Relaxed structures from a DFT study of interstitial H in amorphous InGaZnO4

They can include metastable forms and reference structures, such as a clean host or a free molecule. Learned potentials proposed many of the starting structures, and made any amorphous part.

A periodic cell (Ga24HIn24O96Zn24, charge +1), relaxed in r2SCAN:
169
Lattice="12.9591 0 0 0 12.9591 0 0 0 12.9591" pbc="T T T"
O 7.573 0.426 0.152
O 10.432 0.609 0.222
Zn 1.167 10.187 0.207
O 3.318 5.763 0.283
In 5.349 6.196 0.411
Zn 11.261 9.813 0.546
In 10.237 2.64 0.582
Zn 8.746 8.292 0.812
In 12.013 6.925 0.971
O 0.462 0.938 1.129
O 2.775 9.688 1.135
Zn 11.843 12.74 1.149
O 9.619 4.503 1.247
O 7.665 6.774 1.2
O 12.63 10.965 1.304
O 6.65 2.565 1.508
In 2.527 4.29 1.571
O 10.463 8.337 1.562
In 4.361 11.028 1.569
O 3.495 12.909 1.627
O 6.106 9.574 1.663
O 8.957 11.381 1.691
Ga 7.09 0.832 1.897
O 3.997 2.927 2.034
Zn 1.651 12.639 2.112
O 0.813 7.035 2.217
O 5.598 5.357 2.266
Ga 7.349 10.806 2.333
O 0.626 3.964 2.403
O 6.174 12.268 2.446
O 10.952 2.501 2.599
In 2.288 8.371 2.627
Ga 5.626 3.553 2.682
Ga 3.676 1.333 2.837
O 11.486 5.996 2.952
Ga 7.645 6.286 3.002
O 4.159 7.676 3.012
O 8.484 0.945 3.099
In 12.901 2.05 3.068
Ga 12.567 10.917 3.245
Zn 9.83 12.458 3.222
O 11.712 12.572 3.18
In 10.166 4.318 3.292
Ga 0.398 5.58 3.258
O 1.426 11.175 3.331
O 1.93 1.264 3.494
O 2.823 5.231 3.531
Zn 10.61 7.858 3.613
O 8.122 4.61 3.669
Ga 4.569 6.003 3.835
O 4.217 10.686 3.789
In 5.512 8.998 3.892
O 7.403 9.97 3.937
O 11.872 9.393 3.963
O 5.069 1.319 4.075
O 6.322 6.948 4.154
O 8.808 7.318 4.156
Zn 5.11 12.335 4.433
O 5.36 4.118 4.474
O 1.949 8.844 4.658
Ga 2.462 10.792 4.897
In 8.034 1.031 5.058
O 0.535 5.482 5.085
O 12.936 1.746 5.152
O 9.397 12.04 5.161
O 10.844 4.052 5.35
Zn 7.172 4.482 5.328
Ga 1.754 1.146 5.436
O 3.071 12.594 5.372
In 2.428 4.733 5.595
O 11.306 7.234 5.598
Ga 7.474 7.639 5.57
Zn 8.03 10.688 5.551
O 4.022 6.263 5.722
In 12.92 8.925 5.746
O 6.709 12.416 5.724
In 4.868 2.535 5.917
O 2.76 2.692 5.877
Ga 11.843 5.473 5.879
O 0.672 10.92 5.923
O 7.062 2.616 6.032
O 6.007 8.801 6.027
Zn 11.44 2.308 6.196
In 3.016 8.056 6.359
O 9.577 1.46 6.536
O 8.642 8.917 6.523
O 7.129 6.018 6.619
O 3.404 10.133 6.582
Ga 10.258 8.113 6.826
Ga 9.939 12.564 6.845
O 1.391 0.364 7.249
O 1.119 7.898 7.17
O 11.412 9.444 7.25
Ga 0.154 11.886 7.342
O 4.744 1.001 7.435
Ga 5.338 6.004 7.365
In 3.373 12.139 7.434
O 4.798 4.194 7.503
Ga 6.309 12.802 7.495
O 11.545 12.782 7.62
Zn 8.125 2.392 7.686
O 2.018 5.063 7.69
O 12.025 5.474 7.729
H 10.583 6.113 8.006
O 4.29 7.461 8.002
In 5.321 9.428 7.977
O 8.725 11.724 7.972
O 12.447 2.459 8.124
O 9.816 6.757 8.132
O 5.311 11.472 8.166
Zn 8.528 9.838 8.37
Zn 1.384 1.72 8.636
Ga 3.321 4.215 8.649
Zn 8.045 5.674 8.563
O 7.139 0.979 8.653
In 0.801 6.534 8.659
O 8.481 3.834 8.808
Ga 12.178 4.057 8.896
Zn 11.893 9.558 9.117
O 0.106 11.082 9.067
Zn 11.627 0.984 9.248
O 6.211 6.085 9.171
O 7.028 9.044 9.171
O 2.962 2.542 9.287
O 2.708 12.329 9.383
In 4.875 1.563 9.542
Zn 8.531 0.005 9.604
O 9.877 1.405 9.82
O 12.268 7.72 9.811
O 9.917 9.291 9.818
O 4.122 9.461 9.807
O 10.818 4.408 10.118
O 0.443 4.716 10.131
In 4.009 7.434 10.142
Ga 9.402 3.148 10.235
O 3.831 5.192 10.187
In 10.314 7.173 10.318
Ga 1.108 12.052 10.259
O 0.348 0.831 10.421
Zn 5.836 4.667 10.441
O 1.97 7.089 10.414
Zn 7.007 7.622 10.447
O 5.944 2.806 10.737
O 8.472 6.37 10.679
O 4.994 0.005 10.807
In 3.856 11.221 10.822
O 8.172 11.809 11.125
Ga 9.017 10.145 11.189
Zn 0.502 7.714 11.437
Ga 12.01 4.831 11.63
In 2.174 5.132 11.556
O 1.836 11.262 11.718
O 5.433 7.608 11.781
Zn 6.371 12.452 11.933
O 8.781 3.227 11.959
O 10.724 6.22 12.225
O 7.97 8.987 12.164
In 0.644 1.945 12.269
O 11.905 3.133 12.335
O 6.548 4.881 12.313
O 10.282 10.889 12.295
Zn 6.784 2.845 12.477
O 0.332 5.89 12.503
O 5.15 10.955 12.512
O 2.076 3.329 12.599
In 8.608 5.376 12.629
Zn 6.043 9.263 12.65
O 12.789 8.711 12.839
Ga 9.137 12.302 12.929

A periodic cell (Ga24HIn24O96Zn24, charge +1), relaxed in HSE06:
169
Lattice="12.9591 0 0 0 12.9591 0 0 0 12.9591" pbc="T T T"
O 7.549 0.424 0.157
O 10.412 0.61 0.249
Zn 1.177 10.179 0.203
O 3.325 5.743 0.262
In 5.347 6.166 0.381
Zn 11.288 9.818 0.534
In 10.257 2.64 0.574
Zn 8.759 8.283 0.808
In 12.032 6.934 0.961
O 0.455 0.95 1.137
O 9.623 4.484 1.233
O 7.692 6.76 1.202
O 2.76 9.693 1.174
Zn 11.839 12.75 1.172
O 12.646 10.97 1.304
O 6.637 2.568 1.514
O 10.485 8.335 1.543
In 2.539 4.296 1.561
In 4.343 11.026 1.575
O 3.484 12.901 1.641
O 6.078 9.591 1.67
O 8.917 11.387 1.696
Ga 7.087 0.84 1.902
O 3.987 2.924 2.024
Zn 1.641 12.648 2.137
O 5.571 5.369 2.247
O 0.821 7.043 2.218
Ga 7.313 10.82 2.338
O 0.652 3.976 2.395
O 6.157 12.288 2.449
O 10.984 2.52 2.583
Ga 5.606 3.569 2.664
In 2.285 8.374 2.653
Ga 3.672 1.335 2.834
O 11.497 5.993 2.927
Ga 7.67 6.313 3.007
O 8.466 0.945 3.119
In 12.923 2.084 3.068
O 4.144 7.695 3.062
Ga 0.405 5.586 3.248
Ga 12.56 10.909 3.242
Zn 9.8 12.439 3.232
O 11.679 12.538 3.177
In 10.183 4.319 3.272
O 1.406 11.193 3.362
O 1.932 1.276 3.497
O 2.836 5.226 3.528
Zn 10.626 7.859 3.605
O 8.162 4.651 3.673
Ga 4.571 6.012 3.833
O 4.211 10.692 3.796
In 5.499 9.01 3.913
O 7.368 9.992 3.942
O 11.884 9.389 3.978
O 5.042 1.322 4.086
O 6.328 6.954 4.14
O 8.805 7.363 4.152
Zn 5.11 12.34 4.433
O 5.369 4.118 4.458
O 1.94 8.85 4.67
Ga 2.454 10.793 4.909
In 8.029 1.026 5.071
O 12.946 1.747 5.137
O 0.541 5.468 5.071
O 9.387 12.032 5.174
O 10.866 4.053 5.327
Zn 7.174 4.479 5.305
Ga 1.762 1.156 5.438
O 3.06 12.593 5.388
In 2.435 4.744 5.589
O 11.308 7.221 5.594
Ga 7.469 7.641 5.567
Zn 8.034 10.678 5.552
O 4.015 6.273 5.723
O 6.709 12.435 5.732
In 12.922 8.935 5.761
In 4.868 2.54 5.912
O 2.769 2.708 5.864
Ga 11.857 5.469 5.874
O 7.059 2.615 6.024
O 6.012 8.799 6.032
O 0.683 10.909 5.962
Zn 11.443 2.304 6.179
In 3.015 8.06 6.364
O 9.572 1.451 6.525
O 8.646 8.904 6.531
O 7.126 6.02 6.605
O 3.402 10.124 6.58
Ga 10.259 8.093 6.816
Ga 9.938 12.562 6.848
O 1.124 7.885 7.163
O 1.395 0.375 7.253
O 11.41 9.415 7.255
Ga 5.345 6.008 7.364
Ga 0.157 11.904 7.351
In 3.369 12.128 7.432
O 4.738 1.015 7.451
O 4.793 4.207 7.492
Ga 6.285 12.817 7.492
O 11.55 12.801 7.598
Zn 8.116 2.385 7.684
O 2.02 5.068 7.683
O 12.031 5.47 7.723
H 10.593 6.113 8.008
O 4.302 7.464 8.005
In 5.331 9.425 7.984
O 8.764 11.704 7.988
O 12.451 2.466 8.136
O 9.828 6.749 8.137
O 5.301 11.463 8.126
Zn 8.542 9.821 8.379
Zn 8.056 5.657 8.549
O 7.153 0.96 8.642
Zn 1.382 1.728 8.64
Ga 3.323 4.223 8.639
In 0.803 6.533 8.65
O 8.497 3.821 8.807
Ga 12.183 4.064 8.897
Zn 11.885 9.56 9.115
O 0.075 11.107 9.079
Zn 11.632 0.984 9.245
O 6.231 6.07 9.161
O 7.027 9.043 9.172
O 2.964 2.553 9.281
O 2.7 12.299 9.371
In 4.848 1.557 9.557
Zn 8.54 12.949 9.599
O 9.885 1.394 9.829
O 12.26 7.713 9.803
O 4.137 9.457 9.81
O 9.913 9.287 9.85
O 10.829 4.388 10.121
O 0.443 4.731 10.127
In 3.999 7.439 10.136
Ga 9.414 3.135 10.233
O 3.827 5.199 10.178
In 10.314 7.179 10.325
Ga 1.106 12.052 10.26
O 0.36 0.83 10.443
Zn 5.828 4.657 10.435
O 1.973 7.086 10.398
Zn 7.004 7.61 10.441
O 5.918 2.795 10.739
O 8.485 6.379 10.699
In 3.846 11.209 10.819
O 4.99 12.938 10.78
O 8.172 11.81 11.138
Ga 9.01 10.149 11.212
Zn 0.49 7.691 11.42
In 2.174 5.127 11.546
Ga 12.013 4.83 11.628
O 1.841 11.243 11.701
O 5.422 7.596 11.778
Zn 6.357 12.433 11.932
O 8.791 3.224 11.952
O 10.74 6.22 12.216
O 7.961 8.998 12.181
In 0.646 1.946 12.282
O 11.918 3.133 12.335
O 6.563 4.876 12.303
O 10.265 10.892 12.319
Zn 6.796 2.838 12.468
O 0.337 5.888 12.498
O 5.123 10.948 12.514
O 2.067 3.334 12.589
In 8.618 5.364 12.627
Zn 6.03 9.259 12.658
O 12.802 8.707 12.825
Ga 9.12 12.308 12.942

A periodic cell (Ga24HIn24O96Zn24, charge -1), relaxed in r2SCAN:
169
Lattice="12.9591 0 0 0 12.9591 0 0 0 12.9591" pbc="T T T"
O 7.532 0.387 0.15
Zn 1.202 10.16 0.217
O 10.387 0.581 0.263
O 3.324 5.761 0.28
In 5.355 6.197 0.392
Zn 11.298 9.772 0.517
In 10.237 2.629 0.589
Zn 8.752 8.31 0.765
In 12.009 6.895 0.962
Zn 11.88 12.684 1.024
O 0.462 0.931 1.105
O 7.663 6.792 1.194
O 2.779 9.662 1.179
O 9.63 4.504 1.252
O 12.644 10.927 1.311
O 6.634 2.554 1.503
In 2.514 4.306 1.575
O 10.457 8.317 1.554
In 4.342 11.034 1.563
O 3.484 12.919 1.645
O 6.069 9.586 1.655
O 8.923 11.404 1.745
Ga 7.07 0.818 1.895
O 3.975 2.925 2.046
Zn 1.641 12.646 2.125
O 0.811 7.001 2.225
O 5.569 5.357 2.252
Ga 7.321 10.794 2.345
O 0.618 3.939 2.407
O 6.155 12.266 2.46
O 10.932 2.506 2.609
Ga 5.611 3.555 2.668
In 2.256 8.358 2.662
Ga 3.65 1.339 2.868
O 11.482 5.995 2.94
Ga 7.65 6.304 2.987
O 8.477 0.97 3.081
In 12.873 2.006 3.064
O 4.128 7.676 3.056
O 11.739 12.61 3.114
Ga 12.554 10.934 3.242
Zn 9.857 12.513 3.179
In 10.159 4.334 3.297
Ga 0.374 5.552 3.272
O 1.41 11.194 3.353
O 1.909 1.252 3.521
O 2.818 5.224 3.543
O 8.104 4.614 3.631
Zn 10.619 7.866 3.622
Ga 4.566 5.997 3.839
O 4.201 10.699 3.796
In 5.477 9.006 3.918
O 7.372 9.96 3.95
O 11.861 9.422 3.976
O 5.069 1.318 4.072
O 6.321 6.962 4.123
O 8.811 7.314 4.137
Zn 5.112 12.335 4.439
O 5.362 4.114 4.462
O 1.921 8.861 4.674
Ga 2.435 10.809 4.924
In 8.063 1.024 5.047
O 12.905 1.769 5.146
O 0.51 5.45 5.093
O 9.477 12.048 5.136
O 10.795 4.113 5.349
Zn 7.177 4.474 5.297
O 3.064 12.603 5.396
Ga 1.717 1.178 5.494
Zn 8.156 10.668 5.502
In 2.412 4.737 5.615
O 11.296 7.251 5.582
Ga 7.478 7.649 5.55
O 4.025 6.257 5.726
O 6.757 12.401 5.673
In 12.883 8.953 5.79
In 4.888 2.53 5.913
O 2.785 2.703 5.85
Ga 11.82 5.505 5.935
O 7.096 2.62 6.013
O 5.968 8.739 6.04
O 0.677 10.934 5.977
Zn 11.421 2.395 6.196
In 3.034 8.065 6.354
O 9.58 1.431 6.525
O 8.653 8.938 6.459
O 7.11 6.007 6.555
O 3.426 10.131 6.565
Ga 9.991 12.55 6.847
Ga 10.23 8.008 6.899
O 1.145 7.912 7.163
O 1.37 0.428 7.269
O 11.365 9.393 7.27
O 4.832 0.974 7.391
Ga 5.348 6.001 7.358
Ga 0.235 11.888 7.45
In 3.429 12.117 7.434
O 4.848 4.179 7.5
Ga 6.404 12.75 7.457
Zn 8.184 2.402 7.663
O 2.103 5.078 7.717
O 12.166 5.519 7.726
O 11.551 12.68 7.726
O 8.702 11.72 7.924
O 12.114 2.543 8.033
O 4.3 7.455 8.013
In 5.359 9.408 7.998
O 5.371 11.451 8.124
O 9.621 6.851 8.164
Zn 8.594 9.79 8.339
Zn 8.096 5.69 8.42
O 7.19 0.967 8.626
In 0.836 6.541 8.649
Ga 3.377 4.184 8.664
O 8.441 3.835 8.82
Ga 12.142 4.103 8.866
Zn 1.848 1.206 9.015
O 6.273 6.087 9.133
Zn 11.867 9.548 9.127
O 0.209 10.966 9.09
Zn 11.67 1.071 9.206
O 7.061 9.082 9.198
O 3.17 2.515 9.346
O 2.636 12.352 9.326
In 5.098 1.577 9.484
Zn 8.593 12.955 9.594
O 12.286 7.698 9.812
O 9.929 9.296 9.825
O 4.133 9.486 9.801
O 9.895 1.413 9.855
O 10.792 4.471 10.125
O 0.437 4.657 10.148
In 10.328 7.011 10.146
In 4.005 7.452 10.143
Ga 9.403 3.163 10.228
O 3.882 5.193 10.194
O 0.41 0.9 10.399
Zn 5.923 4.69 10.425
O 1.979 7.071 10.421
Zn 7.04 7.614 10.424
O 5.016 0.004 10.74
O 6.091 2.825 10.72
Ga 0.562 11.894 10.666
O 8.474 6.401 10.79
In 3.762 11.285 10.76
O 8.177 11.807 11.103
Ga 8.975 10.109 11.165
Zn 0.471 7.672 11.429
In 2.198 5.117 11.539
Ga 12.027 4.824 11.628
H 12.227 11.785 11.576
O 5.422 7.605 11.765
O 1.896 11.253 11.757
Zn 6.356 12.406 11.893
O 8.811 3.232 11.971
O 10.774 6.215 12.212
O 7.897 9.009 12.172
In 0.65 1.966 12.256
O 11.899 3.127 12.344
O 6.562 4.876 12.33
O 10.156 10.795 12.392
Zn 6.825 2.857 12.492
O 0.369 5.862 12.514
O 5.083 10.971 12.486
O 2.097 3.326 12.606
In 8.639 5.395 12.641
Zn 5.983 9.286 12.62
O 12.831 8.685 12.86
Ga 9.097 12.268 12.952

A periodic cell (Ga24HIn24O96Zn24, charge -1), relaxed in HSE06:
169
Lattice="12.9591 0 0 0 12.9591 0 0 0 12.9591" pbc="T T T"
Ga 9.086 12.275 0.002
O 7.515 0.387 0.154
Zn 1.21 10.151 0.211
O 10.372 0.585 0.287
O 3.33 5.741 0.258
In 5.353 6.167 0.362
Zn 11.319 9.778 0.507
In 10.258 2.629 0.578
Zn 8.764 8.301 0.762
In 12.029 6.906 0.949
Zn 11.878 12.693 1.05
O 0.456 0.945 1.116
O 9.625 4.479 1.242
O 7.688 6.778 1.196
O 2.764 9.669 1.214
O 12.66 10.926 1.315
O 6.623 2.557 1.508
O 10.48 8.315 1.537
In 2.527 4.311 1.563
In 4.326 11.033 1.568
O 6.043 9.604 1.663
O 8.886 11.408 1.746
O 3.47 12.909 1.661
Ga 7.073 0.828 1.898
O 3.965 2.919 2.032
O 5.542 5.367 2.232
O 0.818 7.016 2.225
Zn 1.628 12.655 2.155
O 0.643 3.955 2.397
Ga 7.287 10.81 2.35
O 6.141 12.288 2.46
O 10.967 2.526 2.591
Ga 5.59 3.568 2.648
In 2.255 8.363 2.686
Ga 3.644 1.341 2.865
O 11.494 5.992 2.916
Ga 7.673 6.331 2.991
O 8.465 0.972 3.098
In 12.898 2.046 3.066
O 4.115 7.696 3.103
O 11.709 12.575 3.111
Ga 12.547 10.924 3.24
Zn 9.831 12.492 3.189
In 10.178 4.335 3.278
Ga 0.384 5.562 3.259
O 1.39 11.21 3.387
O 1.911 1.266 3.526
O 2.831 5.22 3.537
O 8.146 4.656 3.638
Zn 10.633 7.866 3.616
Ga 4.569 6.007 3.836
O 4.198 10.706 3.801
In 5.466 9.017 3.939
O 11.872 9.417 3.995
O 7.34 9.985 3.955
O 5.041 1.321 4.081
O 6.324 6.966 4.111
O 8.806 7.364 4.13
O 5.369 4.112 4.442
Zn 5.121 12.339 4.43
O 1.913 8.864 4.684
Ga 2.425 10.808 4.938
In 8.062 1.025 5.056
O 12.912 1.774 5.133
O 0.522 5.445 5.075
O 9.471 12.037 5.147
O 10.821 4.115 5.324
Zn 7.176 4.471 5.273
O 3.046 12.601 5.414
Ga 1.719 1.188 5.503
Ga 7.475 7.652 5.547
Zn 8.169 10.649 5.502
In 2.421 4.746 5.607
O 11.294 7.239 5.583
O 4.018 6.265 5.725
O 6.76 12.426 5.675
O 2.791 2.718 5.84
In 12.885 8.959 5.806
In 4.887 2.533 5.906
Ga 11.839 5.501 5.922
O 7.091 2.62 6.005
O 5.974 8.737 6.042
O 0.691 10.917 6.025
Zn 11.428 2.396 6.191
In 3.031 8.064 6.357
O 9.572 1.423 6.518
O 7.109 6.009 6.542
O 8.659 8.924 6.47
O 3.429 10.117 6.561
Ga 9.986 12.549 6.849
Ga 10.234 7.988 6.9
O 1.149 7.897 7.156
O 1.36 0.444 7.275
O 11.369 9.365 7.277
O 4.829 0.986 7.396
Ga 5.355 6.003 7.358
In 3.436 12.104 7.423
Ga 6.384 12.767 7.447
O 4.844 4.189 7.487
Ga 0.239 11.902 7.468
Zn 8.17 2.392 7.664
O 2.106 5.075 7.707
O 12.178 5.513 7.713
O 11.553 12.691 7.707
O 8.729 11.708 7.937
O 12.098 2.556 8.037
O 4.312 7.455 8.014
In 5.365 9.403 7.999
O 5.372 11.439 8.078
O 9.625 6.851 8.181
Zn 8.106 5.674 8.392
Zn 8.598 9.778 8.351
O 7.186 0.954 8.623
In 0.838 6.534 8.637
Ga 3.378 4.182 8.652
O 8.457 3.825 8.815
Ga 12.139 4.113 8.864
Zn 1.861 1.189 9.029
O 6.293 6.071 9.125
Zn 11.861 9.544 9.13
O 0.173 10.995 9.116
Zn 11.669 1.073 9.195
O 7.053 9.073 9.193
O 3.179 2.514 9.335
O 2.656 12.338 9.299
In 5.085 1.561 9.492
Zn 8.594 12.945 9.592
O 12.278 7.686 9.804
O 4.14 9.483 9.799
O 9.897 1.407 9.859
O 9.922 9.295 9.851
O 10.799 4.463 10.127
O 0.436 4.667 10.141
In 3.995 7.457 10.135
Ga 9.415 3.157 10.224
O 3.876 5.196 10.181
In 10.325 7.018 10.157
O 0.421 0.897 10.423
Zn 5.913 4.677 10.418
O 1.982 7.063 10.402
Zn 7.036 7.6 10.415
O 6.068 2.812 10.719
In 3.752 11.276 10.75
Ga 0.538 11.9 10.695
O 5.018 12.935 10.721
O 8.49 6.431 10.835
O 8.179 11.808 11.117
Ga 8.974 10.114 11.188
Zn 0.462 7.648 11.412
In 2.199 5.111 11.526
Ga 12.035 4.823 11.624
H 12.217 11.803 11.627
O 1.893 11.239 11.737
O 5.408 7.594 11.761
Zn 6.344 12.384 11.899
O 8.822 3.23 11.963
O 10.795 6.209 12.212
O 7.889 9.031 12.194
In 0.653 1.968 12.271
O 11.911 3.128 12.34
O 6.574 4.87 12.32
O 10.15 10.803 12.411
Zn 6.839 2.849 12.481
O 0.381 5.86 12.508
O 5.056 10.962 12.489
O 2.089 3.33 12.594
In 8.646 5.383 12.646
Zn 5.972 9.281 12.629
O 12.841 8.681 12.84

A periodic cell (Ga24HIn24O96Zn24, charge -1), relaxed in r2SCAN:
169
Lattice="12.9591 0 0 0 12.9591 0 0 0 12.9591" pbc="T T T"
O 7.527 0.441 0.081
O 10.407 0.586 0.244
Zn 1.155 10.21 0.234
O 3.357 5.888 0.324
In 5.403 6.239 0.4
Zn 11.293 9.818 0.449
In 10.247 2.618 0.595
Zn 8.817 8.289 0.803
In 12.089 6.953 0.863
O 0.448 0.951 1.23
O 7.689 6.802 1.205
O 2.726 9.726 1.206
Zn 11.811 12.764 1.232
O 9.54 4.427 1.294
O 12.614 10.959 1.327
O 6.644 2.557 1.502
O 10.544 8.352 1.53
In 4.337 11.051 1.538
In 2.571 4.394 1.592
O 6.004 9.574 1.603
O 8.898 11.367 1.595
O 3.459 12.931 1.635
Ga 7.076 0.812 1.846
O 4.029 2.993 2.055
Ga 7.297 10.779 2.221
Zn 1.64 12.654 2.227
O 5.655 5.41 2.278
O 0.77 7.092 2.273
O 0.676 4.019 2.403
O 6.142 12.256 2.381
O 10.99 2.5 2.601
Ga 5.68 3.597 2.676
In 2.297 8.355 2.673
Ga 3.714 1.379 2.809
O 11.441 5.979 2.925
Ga 7.638 6.285 2.998
O 8.444 0.92 3.073
In 12.955 2.152 3.082
O 4.17 7.697 3.069
Ga 12.496 10.868 3.249
Zn 9.704 12.338 3.219
O 11.581 12.477 3.21
In 10.148 4.287 3.326
Ga 0.312 5.609 3.256
O 1.992 1.308 3.514
O 1.329 11.234 3.464
O 2.874 5.287 3.552
Zn 10.674 7.803 3.647
O 8.088 4.59 3.657
O 7.45 9.911 3.792
O 4.185 10.681 3.772
Ga 4.614 6.022 3.872
In 5.537 9.028 3.876
O 5.09 1.318 4.073
O 8.856 7.26 4.124
O 11.881 9.366 4.068
O 6.351 7.005 4.184
O 5.38 4.147 4.47
Zn 4.997 12.342 4.464
O 1.942 8.852 4.703
Ga 2.458 10.762 4.936
In 7.904 0.955 5.02
O 0.086 1.947 5.144
O 0.503 5.442 5.068
O 9.144 11.935 5.095
Zn 7.192 4.46 5.332
Ga 1.808 1.242 5.444
O 10.814 3.957 5.362
O 3.082 12.578 5.381
In 2.409 4.787 5.593
Ga 7.59 7.645 5.558
Zn 7.814 10.54 5.551
O 11.351 7.159 5.661
O 6.574 12.373 5.748
O 4.066 6.281 5.753
In 4.883 2.572 5.925
O 2.818 2.769 5.854
Ga 11.819 5.366 5.937
In 12.921 8.93 5.869
O 7.031 2.6 6.028
O 6.249 9.027 6.01
Zn 11.437 2.064 6.199
O 0.869 10.843 6.232
In 3.025 8.045 6.408
O 9.423 1.372 6.492
O 8.789 8.857 6.481
O 7.132 6.018 6.566
O 3.556 10.086 6.563
O 11.605 -0.001 6.655
Ga 9.892 12.472 6.696
Ga 10.326 7.926 6.989
O 1.469 0.507 7.234
O 1.16 7.85 7.22
Ga 0.123 12.136 7.25
O 4.699 1.026 7.449
Ga 5.381 5.991 7.381
O 11.447 9.344 7.386
In 3.313 12.102 7.432
Ga 6.212 12.814 7.501
O 4.859 4.183 7.55
Zn 8.134 2.333 7.668
O 2.137 5.113 7.703
O 12.213 5.271 7.707
O 4.397 7.496 8.005
In 5.367 9.471 7.986
O 8.946 11.636 8.024
O 9.65 6.744 8.196
O 12.413 2.298 8.272
Zn 8.66 9.715 8.32
O 5.238 11.508 8.255
Zn 8.115 5.61 8.414
O 7.146 0.903 8.653
Ga 3.376 4.234 8.698
In 0.781 6.435 8.677
Zn 1.374 1.754 8.756
O 8.434 3.756 8.832
Ga 12.17 3.958 8.945
O 6.303 6.043 9.14
O 12.511 11.97 9.069
O 7.072 9.107 9.181
Zn 11.869 9.562 9.232
O 3.002 2.558 9.309
O 2.508 12.067 9.309
Zn 11.706 0.839 9.486
In 4.911 1.604 9.537
Zn 8.597 12.887 9.541
O 12.215 7.473 9.742
O 9.918 1.338 9.834
O 4.131 9.465 9.817
O 9.944 9.221 9.854
O 10.81 4.359 10.146
In 3.985 7.452 10.144
Ga 9.408 3.088 10.233
O 0.464 4.624 10.189
O 3.848 5.24 10.23
In 10.305 6.917 10.193
H 0.263 9.832 10.161
Ga 0.963 12.084 10.305
O 1.934 7.152 10.448
Zn 7.037 7.595 10.351
Zn 5.903 4.694 10.463
O 0.526 0.958 10.604
O 5.988 2.819 10.729
O 4.867 0.042 10.808
O 8.44 6.395 10.842
In 3.767 11.226 10.802
Zn 0.495 8.321 11.031
O 8.153 11.788 11.102
Ga 9.027 10.112 11.167
In 2.144 5.254 11.62
Ga 12.052 4.782 11.68
O 5.466 7.609 11.73
O 1.775 11.333 11.758
Zn 6.331 12.447 11.84
O 8.798 3.19 11.96
O 10.763 6.139 12.23
O 7.972 9.074 12.248
O 10.309 10.918 12.228
In 0.755 2.024 12.407
O 11.919 3.065 12.36
O 6.55 4.849 12.356
Zn 6.821 2.82 12.474
O 5.101 10.966 12.46
O 2.208 3.396 12.648
Zn 6.035 9.286 12.577
In 8.632 5.359 12.666
O 0.364 5.678 12.696
O 12.841 8.705 12.77
Ga 9.113 12.299 12.862
